Relaxed surfaces of LaYPd2As2O2 (P4mm)

Miller indices refer to the conventional cell with roughly a = 4.1 Å, c = 8.3 Å. A slab's termination, or an adsorbate's site, needn't be the most stable one. Unless it was free, the lattice is the bulk crystal's, which may come from another functional.

A (001) slab (4 As, 2 La, 4 O, 4 Pd and 2 Y atoms), relaxed in RPBE with the first 8 atoms held:
16
Lattice="4.2201 0 0 0 4.2201 0 0 0 30.5858" pbc="T T F"
Y 2.11 2.11 7.002
O 2.11 0 7.613
O 0 2.11 7.613
La 0 0 9.01
As 2.11 2.11 10.47
Pd 2.11 0 11.857
Pd 0 2.11 11.857
As 0 0 13.208
Y 2.11 2.11 14.861
O 2.11 0 15.871
O 0 2.11 15.871
La 0 0 17.041
As 2.11 2.11 18.811
Pd 2.11 0 20.18
Pd 0 2.11 20.18
As 0 0 21.501

A (001) slab (4 As, 2 La, 4 O, 4 Pd and 2 Y atoms), relaxed in RPBE with the first 8 atoms held:
16
Lattice="4.2201 0 0 0 4.2201 0 0 0 30.5858" pbc="T T F"
As 0 0 6.595
Pd 2.11 0 7.917
Pd 0 2.11 7.917
As 2.11 2.11 9.289
La 0 0 11.032
O 2.11 0 12.226
O 0 2.11 12.226
Y 2.11 2.11 13.208
As 0 0 14.878
Pd 2.11 0 16.246
Pd 0 2.11 16.246
As 2.11 2.11 17.706
La 0 0 19.123
O 2.11 0 20.529
O 0 2.11 20.529
Y 2.11 2.11 21.131

A (001) slab with CO added as an adsorbate (16 As, 1 C, 8 La, 17 O, 16 Pd and 8 Y atoms), relaxed in RPBE with the first 32 atoms held:
66
Lattice="8.4403 0 0 0 8.4403 0 0 0 30.5858" pbc="T T F"
As 0 0 6.595
As 4.22 0 6.595
As 0 4.22 6.595
As 4.22 4.22 6.595
Pd 2.11 0 7.917
Pd 6.33 0 7.917
Pd 0 2.11 7.917
Pd 4.22 2.11 7.917
Pd 2.11 4.22 7.917
Pd 6.33 4.22 7.917
Pd 0 6.33 7.917
Pd 4.22 6.33 7.917
As 2.11 2.11 9.289
As 6.33 2.11 9.289
As 2.11 6.33 9.289
As 6.33 6.33 9.289
La 0 0 11.032
La 4.22 0 11.032
La 0 4.22 11.032
La 4.22 4.22 11.032
O 2.11 0 12.226
O 6.33 0 12.226
O 0 2.11 12.226
O 4.22 2.11 12.226
O 2.11 4.22 12.226
O 6.33 4.22 12.226
O 0 6.33 12.226
O 4.22 6.33 12.226
Y 2.11 2.11 13.208
Y 6.33 2.11 13.208
Y 2.11 6.33 13.208
Y 6.33 6.33 13.208
As 0.004 0.001 14.865
As 0.004 4.22 14.865
As 4.217 4.221 14.865
As 4.217 8.439 14.865
Pd 4.241 2.11 16.222
Pd 8.418 2.11 16.226
Pd 2.11 4.245 16.231
Pd 6.33 4.226 16.239
Pd 4.223 6.33 16.247
Pd 8.437 6.33 16.245
Pd 2.11 8.415 16.231
Pd 6.33 8.435 16.239
As 2.111 2.11 17.594
As 6.328 2.11 17.734
As 2.11 6.33 17.748
As 6.33 6.33 17.691
La 0.009 0.015 19.12
La 4.21 0.015 19.119
La 0.009 4.205 19.12
La 4.21 4.206 19.119
O 2.109 0.024 20.522
O 0.019 2.11 20.526
O 4.201 2.11 20.524
O 2.109 4.196 20.522
O 6.331 4.221 20.516
O 4.225 6.33 20.512
O 8.435 6.33 20.512
O 6.331 8.439 20.516
Y 6.329 2.11 21.1
Y 2.111 6.33 21.083
Y 6.329 6.33 21.117
Y 2.112 2.11 21.27
C 2.126 2.11 23.848
O 2.133 2.11 25.01

A (001) slab with CO added as an adsorbate (16 As, 1 C, 8 La, 17 O, 16 Pd and 8 Y atoms), relaxed in RPBE with the first 32 atoms held:
66
Lattice="8.4403 0 0 0 8.4403 0 0 0 30.5858" pbc="T T F"
As 0 0 6.595
As 4.22 0 6.595
As 0 4.22 6.595
As 4.22 4.22 6.595
Pd 2.11 0 7.917
Pd 6.33 0 7.917
Pd 0 2.11 7.917
Pd 4.22 2.11 7.917
Pd 2.11 4.22 7.917
Pd 6.33 4.22 7.917
Pd 0 6.33 7.917
Pd 4.22 6.33 7.917
As 2.11 2.11 9.289
As 6.33 2.11 9.289
As 2.11 6.33 9.289
As 6.33 6.33 9.289
La 0 0 11.032
La 4.22 0 11.032
La 0 4.22 11.032
La 4.22 4.22 11.032
O 2.11 0 12.226
O 6.33 0 12.226
O 0 2.11 12.226
O 4.22 2.11 12.226
O 2.11 4.22 12.226
O 6.33 4.22 12.226
O 0 6.33 12.226
O 4.22 6.33 12.226
Y 2.11 2.11 13.208
Y 6.33 2.11 13.208
Y 2.11 6.33 13.208
Y 6.33 6.33 13.208
As 4.22 0.016 14.865
As 0 4.235 14.865
As 4.22 4.203 14.863
As 0 8.424 14.867
Pd 2.109 0.019 16.237
Pd 6.331 0.019 16.237
Pd 0 2.109 16.225
Pd 2.109 4.198 16.235
Pd 6.331 4.198 16.235
Pd 4.22 6.329 16.178
Pd 4.22 2.109 16.278
Pd 0 6.328 16.254
As 2.149 6.328 17.646
As 6.292 6.328 17.646
As 2.117 2.109 17.733
As 6.323 2.109 17.733
La 0 0.007 19.065
La 0 4.21 19.066
La 4.22 4.275 19.178
La 4.22 8.382 19.176
O 0 6.328 20.294
O 0 2.109 20.5
O 4.22 2.108 20.529
O 2.091 4.24 20.542
O 6.35 4.24 20.542
O 2.09 8.418 20.538
O 6.351 8.418 20.538
O 4.22 6.33 20.663
Y 2.101 2.108 21.081
Y 6.34 2.108 21.081
Y 2.016 6.33 21.207
Y 6.425 6.33 21.207
C 0 6.322 23.388
O 0 6.313 24.563

A (102) slab (6 As, 3 La, 6 O, 6 Pd and 3 Y atoms), relaxed in RPBE with the first 8 atoms held:
24
Lattice="4.2201 0 0 0 11.8427 0 0 0 23.1482" pbc="T T F"
O 2.11 8.847 10.78
Pd 2.11 3.031 10.888
As 2.11 0.554 11.379
Y 2.11 6.653 11.56
La 0 9.684 11.631
As 0 3.979 11.851
O 0 7.343 12.26
Pd 0 1.527 12.368
O 2.11 11.685 7.983
Pd 2.11 6.041 8.134
As 2.11 3.573 8.447
As 0 7.122 8.561
La 0 0.708 8.672
Y 2.11 9.566 8.708
Pd 0 4.62 9.32
O 0 10.297 9.289
O 2.11 5.918 13.733
Pd 2.11 0.043 13.931
Y 2.11 3.772 14.249
La 0 6.714 14.52
As 2.11 9.299 14.528
As 0 1.027 14.82
O 0 4.43 15.029
Pd 0 10.391 15.047

A (102) slab (6 As, 3 La, 6 O, 6 Pd and 3 Y atoms), relaxed in RPBE with the first 13 atoms held:
24
Lattice="4.2201 0 0 0 11.8427 0 0 0 23.1482" pbc="T T F"
O 2.11 11.685 6.733
Pd 2.11 6.041 6.884
As 2.11 3.573 7.197
As 0 7.122 7.311
La 0 0.708 7.422
Y 2.11 9.566 7.458
O 0 10.297 8.039
Pd 0 4.62 8.07
O 2.11 8.847 9.53
Pd 2.11 3.031 9.638
As 2.11 0.554 10.129
Y 2.11 6.653 10.31
La 0 9.684 10.381
As 0 3.956 10.531
O 0 7.314 10.981
Pd 0 1.446 11.188
O 2.11 5.894 12.463
Pd 2.11 0.054 12.705
Y 2.11 3.748 12.971
La 0 6.693 13.254
As 2.11 9.259 13.265
As 0 1 13.639
O 0 4.401 13.745
Pd 0 10.363 13.762

A (102) slab (6 As, 3 La, 6 O, 6 Pd and 3 Y atoms), relaxed in RPBE with the first 13 atoms held:
24
Lattice="4.2201 0 0 0 11.8427 0 0 0 23.1482" pbc="T T F"
O 0 4.43 6.869
Pd 0 10.391 6.851
As 0 1.027 7.078
La 0 6.714 7.378
As 2.11 9.299 7.37
Y 2.11 3.772 7.649
Pd 2.11 0.043 7.967
O 2.11 5.918 8.165
Pd 0 1.527 9.53
O 0 7.343 9.638
As 0 3.979 10.048
Y 2.11 6.653 10.338
La 0 9.684 10.267
As 2.11 0.621 10.516
Pd 2.11 3.141 11.107
O 2.11 8.835 11.075
Pd 0 4.607 12.619
O 0 10.299 12.588
La 0 0.707 13.222
Y 2.11 9.559 13.173
As 0 7.146 13.351
As 2.11 3.586 13.543
Pd 2.11 6.059 13.756
O 2.11 11.675 13.903

A (102) slab with CO added as an adsorbate (12 As, 1 C, 6 La, 13 O, 12 Pd and 6 Y atoms), relaxed in RPBE with the first 26 atoms held:
50
Lattice="8.4403 0 0 0 11.8427 0 0 0 23.1482" pbc="T T F"
O 0 4.43 6.869
O 4.22 4.43 6.869
Pd 0 10.391 6.851
Pd 4.22 10.391 6.851
As 0 1.027 7.078
As 4.22 1.027 7.078
La 0 6.714 7.378
La 4.22 6.714 7.378
As 2.11 9.299 7.37
As 6.33 9.299 7.37
Y 2.11 3.772 7.649
Y 6.33 3.772 7.649
Pd 2.11 0.043 7.967
Pd 6.33 0.043 7.967
O 2.11 5.918 8.165
O 6.33 5.918 8.165
Pd 0 1.527 9.53
Pd 4.22 1.527 9.53
O 0 7.343 9.638
O 4.22 7.343 9.638
As 0 3.979 10.048
As 4.22 3.979 10.048
Y 2.11 6.653 10.338
Y 6.33 6.653 10.338
La 0 9.684 10.267
La 4.22 9.684 10.267
As 2.11 0.668 10.535
As 6.33 0.659 10.538
Pd 2.11 3.188 11.138
Pd 6.33 3.176 11.14
O 2.11 8.838 11.067
O 6.33 8.849 11.061
Pd 4.234 4.555 12.638
Pd 8.426 4.555 12.638
O 4.225 10.31 12.579
O 8.436 10.31 12.579
La 4.229 0.718 13.215
La 8.431 0.718 13.215
Y 2.11 9.587 13.216
Y 6.33 9.566 13.175
As 4.249 7.137 13.329
As 8.411 7.137 13.329
As 6.33 3.543 13.592
As 2.11 3.594 13.574
Pd 2.11 6.065 13.619
Pd 6.33 6.01 13.778
O 2.11 11.731 13.868
O 6.33 11.668 13.909
C 2.11 8.78 15.715
O 2.11 8.407 16.8

A (102) slab with CO added as an adsorbate (12 As, 1 C, 6 La, 13 O, 12 Pd and 6 Y atoms), relaxed in RPBE with the first 26 atoms held:
50
Lattice="8.4403 0 0 0 11.8427 0 0 0 23.1482" pbc="T T F"
O 2.11 11.685 6.733
O 6.33 11.685 6.733
Pd 2.11 6.041 6.884
Pd 6.33 6.041 6.884
As 2.11 3.573 7.197
As 6.33 3.573 7.197
As 0 7.122 7.311
As 4.22 7.122 7.311
La 0 0.708 7.422
La 4.22 0.708 7.422
Y 2.11 9.566 7.458
Y 6.33 9.566 7.458
O 0 10.297 8.039
O 4.22 10.297 8.039
Pd 0 4.62 8.07
Pd 4.22 4.62 8.07
O 2.11 8.847 9.53
O 6.33 8.847 9.53
Pd 2.11 3.031 9.638
Pd 6.33 3.031 9.638
As 2.11 0.554 10.129
As 6.33 0.554 10.129
Y 2.11 6.653 10.31
Y 6.33 6.653 10.31
La 0 9.684 10.381
La 4.22 9.684 10.381
As 0 3.925 10.563
As 4.22 3.922 10.567
O 0 7.302 10.971
O 4.22 7.315 10.989
Pd 0 1.404 11.195
Pd 4.22 1.427 11.23
O 2.117 5.923 12.472
O 6.323 5.923 12.472
Pd 2.061 0.035 12.704
Pd 6.38 0.035 12.704
Y 2.109 3.778 12.971
Y 6.332 3.778 12.971
As 1.997 9.329 13.226
As 6.444 9.329 13.226
La 0 6.733 13.259
La 4.22 6.71 13.26
Pd 4.22 10.292 13.598
As 4.22 0.918 13.663
As 0 1.026 13.679
O 0 4.442 13.744
O 4.22 4.42 13.756
Pd 0 10.447 14.398
C 0 10.577 16.359
O 0 10.36 17.498

A (102) slab with CO added as an adsorbate (12 As, 1 C, 6 La, 13 O, 12 Pd and 6 Y atoms), relaxed in RPBE with the first 26 atoms held:
50
Lattice="8.4403 0 0 0 11.8427 0 0 0 23.1482" pbc="T T F"
O 0 4.43 6.869
O 4.22 4.43 6.869
Pd 0 10.391 6.851
Pd 4.22 10.391 6.851
As 0 1.027 7.078
As 4.22 1.027 7.078
La 0 6.714 7.378
La 4.22 6.714 7.378
As 2.11 9.299 7.37
As 6.33 9.299 7.37
Y 2.11 3.772 7.649
Y 6.33 3.772 7.649
Pd 2.11 0.043 7.967
Pd 6.33 0.043 7.967
O 2.11 5.918 8.165
O 6.33 5.918 8.165
Pd 0 1.527 9.53
Pd 4.22 1.527 9.53
O 0 7.343 9.638
O 4.22 7.343 9.638
As 0 3.979 10.048
As 4.22 3.979 10.048
Y 2.11 6.653 10.338
Y 6.33 6.653 10.338
La 0 9.684 10.267
La 4.22 9.684 10.267
As 2.11 0.656 10.544
As 6.33 0.648 10.557
O 2.11 8.856 11.047
Pd 2.11 3.176 11.114
O 6.33 8.833 11.073
Pd 6.33 3.15 11.152
Pd 0.067 4.587 12.644
Pd 4.152 4.589 12.642
O 4.231 10.236 12.602
O 8.429 10.236 12.602
La 0.011 0.651 13.234
La 4.209 0.651 13.234
Y 2.11 9.474 13.177
Y 6.33 9.522 13.171
As 0.192 7.023 13.318
As 4.026 7.023 13.321
Pd 6.329 6.181 13.483
As 2.112 3.484 13.601
As 6.328 3.69 13.56
O 2.11 11.595 13.9
O 6.33 11.644 13.914
Pd 2.105 5.798 14.553
C 2.101 5.559 16.505
O 2.1 5.668 17.658

A (102) slab (12 As, 6 La, 12 O, 12 Pd and 6 Y atoms), relaxed in RPBE with the first 26 atoms held:
48
Lattice="8.4403 0 0 0 11.8427 0 0 0 23.1482" pbc="T T F"
O 0 4.43 6.869
O 4.22 4.43 6.869
Pd 0 10.391 6.851
Pd 4.22 10.391 6.851
As 0 1.027 7.078
As 4.22 1.027 7.078
La 0 6.714 7.378
La 4.22 6.714 7.378
As 2.11 9.299 7.37
As 6.33 9.299 7.37
Y 2.11 3.772 7.649
Y 6.33 3.772 7.649
Pd 2.11 0.043 7.967
Pd 6.33 0.043 7.967
O 2.11 5.918 8.165
O 6.33 5.918 8.165
Pd 0 1.527 9.53
Pd 4.22 1.527 9.53
O 0 7.343 9.638
O 4.22 7.343 9.638
As 0 3.979 10.048
As 4.22 3.979 10.048
Y 2.11 6.653 10.338
Y 6.33 6.653 10.338
La 0 9.684 10.267
La 4.22 9.684 10.267
As 2.11 0.665 10.55
As 6.33 0.661 10.551
Pd 2.11 3.179 11.143
Pd 6.33 3.18 11.144
O 2.11 8.841 11.069
O 6.33 8.839 11.07
O 0.001 10.289 12.582
O 4.22 10.289 12.582
Pd 0 4.573 12.654
Pd 4.219 4.576 12.652
La 0 0.693 13.227
La 4.22 0.692 13.227
Y 2.11 9.544 13.177
Y 6.331 9.547 13.176
As 0 7.141 13.364
As 4.22 7.141 13.365
As 2.11 3.565 13.587
As 6.329 3.567 13.586
Pd 2.11 6.043 13.747
Pd 6.33 6.043 13.745
O 2.11 11.652 13.913
O 6.33 11.653 13.912
